Relaxed structures from a DFT study of the aqueous equilibrium [Co(H2O)6]²⁺ + C6H5O⁻ ⇌ [Co(C6H5O)(H2O)5]⁺ + H2O; ligand, in any protonation state: phenolate

They can include metastable forms and fragments. Learned potentials proposed many of the starting structures.

A dissolved species (6 C, 1 Co, 15 H and 6 O atoms, charge +1, quartet), relaxed in B3LYP-D4 in a continuum of water:
28
pbc="F F F"
Co 0.798 0.62 -1.197
O 0.994 -0.747 0.207
C 0.044 -0.963 1.116
C -0.967 -1.931 0.905
C -1.969 -2.139 1.857
C -1.996 -1.396 3.044
C -0.996 -0.442 3.27
C 0.011 -0.225 2.325
H -0.945 -2.522 -0.015
H -2.738 -2.894 1.669
H -2.782 -1.562 3.785
H -0.998 0.143 4.195
H 0.799 0.51 2.512
O -0.211 2.066 0.062
O 0.633 1.957 -2.87
O -1.186 0 -1.821
O 2.68 1.582 -0.734
O 1.923 -0.613 -2.584
H -0.351 1.711 0.957
H -1.099 2.295 -0.257
H 1.419 2.498 -3.046
H -0.109 2.582 -2.84
H -1.629 -0.534 -1.14
H -1.189 -0.557 -2.616
H 2.905 1.551 0.21
H 3.436 1.174 -1.188
H 1.943 -1.544 -2.312
H 1.58 -0.62 -3.492

A dissolved species (6 C, 1 Co, 13 H and 5 O atoms, charge +1, quartet), relaxed in B3LYP-D4 in a continuum of water:
25
pbc="F F F"
Co -1.532 -0.919 0.12
O 0.335 -1.169 -0.207
C 1.282 -0.227 -0.265
C 1.465 0.7 0.788
C 2.458 1.682 0.709
C 3.295 1.763 -0.41
C 3.126 0.842 -1.453
C 2.135 -0.139 -1.388
H 0.823 0.628 1.67
H 2.58 2.387 1.536
H 4.069 2.531 -0.468
H 3.774 0.891 -2.333
H 2.002 -0.853 -2.205
O -1.874 -2.977 0.488
O -1.418 1.216 -0.433
O -2.199 -0.257 1.962
O -3.115 -0.897 -1.208
H -1.952 -0.78 2.742
H -2.775 -3.227 0.75
H -3.171 -0.165 -1.844
H -0.58 1.616 -0.142
H -2.018 0.67 2.19
H -1.291 -3.378 1.154
H -3.308 -1.708 -1.706
H -2.112 1.771 -0.044

A dissolved species (6 C, 1 Co, 15 H and 6 O atoms, charge +1, quartet), relaxed in B3LYP-D4 in a continuum of water:
28
pbc="F F F"
Co 0.75 -0.713 -1.183
O -1.056 -0.499 -0.432
C -1.289 0.201 0.678
C -1.223 -0.411 1.954
C -1.455 0.329 3.117
C -1.76 1.695 3.048
C -1.836 2.309 1.792
C -1.607 1.579 0.622
H -0.999 -1.48 2.012
H -1.398 -0.169 4.089
H -1.94 2.27 3.959
H -2.08 3.373 1.72
H -1.68 2.062 -0.357
O 1.762 -0.918 0.722
O 0.584 -2.868 -1.302
O 1.28 1.39 -1.061
O 2.639 -0.882 -2.187
O -0.055 -0.673 -3.199
H 1.142 -0.831 1.467
H 2.431 -0.231 0.874
H 0.196 -3.174 -2.138
H 0.017 -3.241 -0.609
H 1.191 1.866 -1.902
H 0.703 1.869 -0.442
H 3.421 -0.64 -1.666
H 2.835 -1.758 -2.557
H 0.405 -0.076 -3.811
H -0.981 -0.379 -3.208

A dissolved species (6 C, 1 Co, 15 H and 6 O atoms, charge +1, quartet), relaxed in B3LYP-D4 in a continuum of water:
28
pbc="F F F"
Co -0.239 0.666 -1.402
O 0.598 1.036 0.335
C 0.556 0.162 1.341
C -0.506 0.179 2.278
C -0.556 -0.75 3.321
C 0.445 -1.718 3.466
C 1.506 -1.739 2.552
C 1.566 -0.816 1.504
H -1.282 0.944 2.178
H -1.388 -0.714 4.031
H 0.401 -2.443 4.282
H 2.3 -2.485 2.655
H 2.403 -0.828 0.801
O -2.037 -0.228 -0.569
O 0.499 -1.375 -1.567
O 1.456 1.487 -2.485
O -1.1 2.664 -1.502
O -1.171 0.37 -3.301
H 1.286 -1.459 -2.129
H -2.196 -1.129 -0.894
H -0.754 3.228 -0.792
H -0.798 0.869 -4.044
H 1.276 2.359 -2.872
H -1.966 -0.323 0.397
H 0.775 -1.716 -0.699
H -1.225 -0.55 -3.606
H -2.064 2.68 -1.385
H 2.215 1.628 -1.896

A dissolved species (6 C, 1 Co, 15 H and 6 O atoms, charge +1, quartet), relaxed in B3LYP-D4 in a continuum of water:
28
pbc="F F F"
Co -0.802 0.928 -0.98
O 0.655 1.016 0.342
C 1.098 -0.071 0.973
C 2.142 -0.857 0.427
C 2.593 -2.006 1.084
C 2.024 -2.405 2.3
C 0.997 -1.631 2.855
C 0.539 -0.48 2.208
H 2.599 -0.542 -0.515
H 3.4 -2.595 0.64
H 2.378 -3.305 2.81
H 0.547 -1.925 3.808
H -0.254 0.129 2.652
O -0.149 -0.917 -1.906
O -2.495 0.986 -2.298
O -2.103 -0.318 0.233
O -1.557 2.851 -0.312
O 0.305 2.033 -2.473
H -0.797 -1.635 -1.826
H 0.659 -1.263 -1.49
H -2.401 1.574 -3.065
H -2.785 0.133 -2.661
H -1.606 -0.756 0.945
H -2.805 0.176 0.686
H -2.511 2.875 -0.134
H -1.137 3.133 0.517
H 0.202 2.995 -2.393
H 1.263 1.877 -2.426

A dissolved species (6 C, 1 Co, 13 H and 5 O atoms, charge +1, quartet), relaxed in B3LYP-D4 in a continuum of water:
25
pbc="F F F"
Co -1.11 0.071 1.4
O 0.747 0.18 0.966
C 1.308 0.051 -0.24
C 0.898 0.85 -1.332
C 1.494 0.703 -2.588
C 2.514 -0.234 -2.789
C 2.932 -1.025 -1.71
C 2.34 -0.89 -0.453
H 0.112 1.594 -1.174
H 1.159 1.332 -3.418
H 2.979 -0.346 -3.771
H 3.729 -1.762 -1.851
H 2.664 -1.512 0.386
O -2.203 -1.476 2.229
O -0.848 0.91 3.326
O -2.446 1.499 0.722
O -1.547 -1.009 -0.475
H -2.653 1.497 -0.227
H -1.652 1.043 3.854
H -2.326 -2.283 1.703
H -2.462 -0.924 -0.788
H -1.981 -1.768 3.129
H -0.38 1.761 3.351
H -2.271 2.425 0.959
H -0.996 -0.687 -1.209

A dissolved species (6 C, 1 Co, 15 H and 6 O atoms, charge +1, quartet), relaxed in B3LYP-D4 in a continuum of water:
28
pbc="F F F"
Co -0.213 0.348 -1.523
O 1.228 0.1 -0.201
C 0.984 -0.31 1.044
C 0.951 -1.688 1.367
C 0.676 -2.113 2.67
C 0.43 -1.185 3.689
C 0.47 0.182 3.385
C 0.743 0.619 2.086
H 1.159 -2.417 0.578
H 0.657 -3.184 2.891
H 0.215 -1.521 4.706
H 0.287 0.921 4.171
H 0.784 1.687 1.856
O -1.544 1.413 -0.17
O 0.828 -0.794 -3.032
O -1.324 -1.422 -0.95
O 0.778 2.107 -2.334
O -1.711 0.719 -3.002
H -1.305 1.252 0.759
H 1.511 -1.374 -2.658
H -0.911 -1.866 -0.189
H -2.566 1.029 -2.662
H 1.57 2.337 -1.82
H -1.52 2.378 -0.271
H 0.235 2.912 -2.333
H -1.475 1.337 -3.713
H 1.291 -0.246 -3.687
H -2.228 -1.221 -0.657

A dissolved species (6 C, 1 Co, 15 H and 6 O atoms, charge +1, quartet), relaxed in B3LYP-D4 in a continuum of water:
28
pbc="F F F"
Co -1.108 0.942 -0.59
O 0.548 0.031 -1.123
C 1.255 -0.705 -0.266
C 2.288 -0.127 0.512
C 3.015 -0.899 1.424
C 2.74 -2.262 1.588
C 1.728 -2.847 0.816
C 0.995 -2.086 -0.098
H 2.517 0.934 0.377
H 3.807 -0.427 2.013
H 3.31 -2.861 2.302
H 1.506 -3.913 0.926
H 0.214 -2.55 -0.708
O -2.128 0.348 -2.413
O -0.529 2.751 -1.655
O -2.877 2.023 -0.079
O -1.928 -0.729 0.539
O -0.333 1.636 1.321
H -1.234 -1.374 0.761
H 0.335 2.636 -2.082
H -2.224 1.074 -3.051
H 0.543 1.25 1.501
H -3.411 1.642 0.637
H -1.63 -0.338 -2.889
H -3.5 2.199 -0.802
H -2.592 -1.238 0.048
H -0.882 1.363 2.073
H -0.424 3.529 -1.084

A dissolved species with 12 outer waters (6 C, 1 Co, 39 H and 18 O atoms, charge +1, quartet), relaxed in B3LYP-D4 in a continuum of water:
64
pbc="F F F"
Co -0.723 0.046 0.177
O 0.128 0.434 1.986
C 0.191 -0.488 2.962
C -0.864 -0.627 3.89
C -0.803 -1.599 4.893
C 0.306 -2.447 4.999
C 1.363 -2.303 4.093
C 1.313 -1.334 3.086
H -1.722 0.047 3.821
H -1.631 -1.691 5.601
H 0.349 -3.207 5.783
H 2.241 -2.951 4.169
H 2.148 -1.213 2.391
O -2.45 -1.011 1.08
O 0.259 -1.909 0.09
O 0.881 1.096 -0.882
O -1.821 1.944 0.223
O -1.647 -0.326 -1.637
H 0.707 -2.164 -0.763
H -2.46 -1.952 0.774
H -1.611 2.406 1.077
H -1.61 0.322 -2.391
H 0.524 1.942 -1.244
H -2.365 -1.062 2.047
H 0.916 -2.031 0.794
H -1.628 -1.234 -2.032
H -2.787 1.734 0.244
H 1.57 1.358 -0.225
O -1.58 1.459 -3.655
H -1.21 2.216 -3.153
H -0.853 1.162 -4.255
O 2.324 1.737 1.328
H 3.145 1.317 1.622
H 1.57 1.191 1.703
O -4.343 0.906 0.402
H -4.763 0.736 -0.455
H -3.844 0.085 0.611
O 2.013 -0.163 -3.055
H 2.977 0.045 -3.096
H 1.656 0.322 -2.272
O -0.891 2.866 2.579
H -0.15 3.47 2.347
H -0.484 1.963 2.515
O 1.234 -2.606 -2.306
H 1.931 -3.275 -2.378
H 1.615 -1.756 -2.661
O 0.473 0.475 -5.206
H 0.925 1.141 -5.745
H 1.103 0.266 -4.469
O 1.425 4.285 1.836
H 1.346 4.732 0.979
H 1.862 3.424 1.634
O 4.709 0.366 -3.253
H 4.896 1.305 -3.411
H 5.203 0.155 -2.444
O -1.971 -3.489 0.075
H -2.03 -4.305 0.594
H -1.052 -3.151 0.19
O -0.571 3.238 -1.781
H -1.167 2.959 -1.042
H -0.425 4.19 -1.68
O -1.523 -2.86 -2.651
H -1.785 -3.289 -1.811
H -0.541 -2.894 -2.641
